Relaxed surfaces of Tm2C3N6 (R-3c)

Miller indices refer to the conventional cell with roughly a = 6.3 Å, c = 29.2 Å. A slab's termination, or an adsorbate's site, needn't be the most stable one. Unless it was free, the lattice is the bulk crystal's, which may come from another functional.

A (01-12) slab (18 C, 36 N and 12 Tm atoms), relaxed in r2SCAN+rVV10:
66
Lattice="6.2679 0 0 0 10.4885 0 0 0 29.6414" pbc="T T F"
N 3.715 4.554 7.787
N 5.686 9.798 7.787
C 5.349 0.361 8.265
C 4.053 5.605 8.265
N 5.017 1.446 8.784
N 4.385 6.69 8.784
Tm 3.243 2.764 8.975
Tm 6.159 8.009 8.975
N 1.861 1.055 9.645
N 1.273 6.299 9.645
N 1.297 3.857 9.723
C 1.26 5.077 9.682
N 1.837 9.101 9.723
C 1.874 10.321 9.682
Tm 0.035 2.165 10.566
Tm 3.099 7.409 10.566
N 4.387 3.422 10.77
N 5.014 8.666 10.77
C 4.049 4.471 11.305
C 5.353 9.715 11.305
N 5.715 0.274 11.806
N 3.687 5.518 11.806
N 0.62 2.699 12.734
N 2.514 7.943 12.734
C 0.951 3.728 13.302
C 2.183 8.972 13.302
N 1.261 4.746 13.905
N 1.873 9.99 13.905
Tm 0.008 0.818 13.958
Tm 3.126 6.062 13.958
N 4.43 1.963 14.794
C 4.408 3.184 14.821
N 4.43 4.406 14.847
N 4.972 7.207 14.794
C 4.994 8.429 14.821
N 4.972 9.65 14.847
Tm 3.126 0.306 15.683
N 1.261 1.623 15.737
Tm 0.008 5.551 15.683
N 1.873 6.867 15.737
C 0.951 2.641 16.34
C 2.183 7.885 16.34
N 0.62 3.67 16.908
N 2.514 8.914 16.908
N 3.687 0.85 17.836
N 5.715 6.095 17.836
C 4.049 1.898 18.337
C 5.353 7.142 18.337
N 4.387 2.947 18.872
N 5.014 8.191 18.872
Tm 0.035 4.204 19.076
Tm 3.099 9.448 19.076
N 1.297 2.511 19.919
N 1.837 7.756 19.919
N 1.273 0.07 19.996
C 1.26 1.292 19.959
N 1.861 5.314 19.996
C 1.874 6.536 19.959
Tm 3.243 3.604 20.667
Tm 6.159 8.848 20.667
N 5.017 4.923 20.857
N 4.385 10.167 20.857
C 4.053 0.764 21.376
C 5.349 6.008 21.376
N 3.715 1.815 21.854
N 5.686 7.059 21.854

A (11-20) slab (24 C, 48 N and 16 Tm atoms), relaxed in r2SCAN+rVV10:
88
Lattice="10.4885 0 0 -3.7456 10.1897 0 0 0 27.2947" pbc="T T F"
C -0.187 7.642 7.664
N 1.033 7.561 7.673
N -1.407 7.724 7.673
N 3.371 1.701 7.879
N 0.001 3.394 7.879
C 2.366 1.107 8.174
C 1.005 3.988 8.174
N 1.313 0.526 8.506
N 2.058 4.569 8.506
Tm 2.488 6.72 8.941
Tm -2.862 8.565 8.941
Tm -0.549 1.65 9.069
Tm 3.92 3.445 9.069
N 4.648 5.645 9.142
N 5.466 9.639 9.142
C 5.632 6.188 9.637
C 4.482 9.097 9.637
N 6.606 6.762 10.108
N 3.509 8.523 10.108
C 6.93 2.547 10.243
N 8.152 2.497 10.261
N 5.708 2.597 10.261
N 0.472 2.417 10.938
N 2.9 2.678 10.938
N 1.395 6.686 10.891
N -1.769 8.599 10.891
C 1.686 2.547 10.952
C 0.354 6.113 11.182
C -0.728 9.171 11.182
N -0.691 5.572 11.5
N 0.317 9.713 11.5
Tm 7.866 6.786 12.045
Tm 2.248 8.499 12.045
Tm 4.597 1.659 12.098
Tm -1.225 3.435 12.098
N 6.492 0.455 12.652
N 7.368 4.64 12.652
C 7.514 1.02 13.01
C 6.346 4.075 13.01
N 8.522 1.621 13.344
N 5.338 3.474 13.344
N 3.836 7.588 13.401
C 5.057 7.642 13.382
N 6.278 7.697 13.401
N -1.408 7.588 13.894
C -0.187 7.642 13.913
N 1.034 7.697 13.894
N 3.278 1.621 13.951
N 0.094 3.474 13.951
C 2.27 1.02 14.284
C 1.102 4.075 14.284
N 1.248 0.455 14.643
N 2.124 4.64 14.643
Tm 9.841 1.659 15.197
Tm 4.019 3.435 15.197
Tm 2.622 6.786 15.25
Tm -2.996 8.499 15.25
N 4.553 5.572 15.795
N 5.561 9.713 15.795
C 5.598 6.113 16.112
C 4.516 9.171 16.112
C 6.93 2.547 16.343
N 5.716 2.417 16.357
N 8.144 2.678 16.357
N 6.639 6.686 16.404
N 3.475 8.599 16.404
N 2.908 2.497 17.033
N 0.464 2.597 17.033
C 1.686 2.547 17.052
N 1.361 6.762 17.187
N -1.736 8.523 17.187
C 0.388 6.188 17.658
C -0.762 9.097 17.658
Tm 4.696 1.65 18.225
Tm 9.164 3.445 18.225
N -0.596 5.645 18.153
N 0.222 9.639 18.153
Tm 7.732 6.72 18.354
Tm 2.382 8.565 18.354
N 6.557 0.526 18.788
N 7.303 4.569 18.788
C 7.611 1.107 19.121
C 6.249 3.988 19.121
N 8.615 1.701 19.416
N 5.245 3.394 19.416
C 5.057 7.642 19.63
N 6.277 7.561 19.622
N 3.837 7.724 19.622
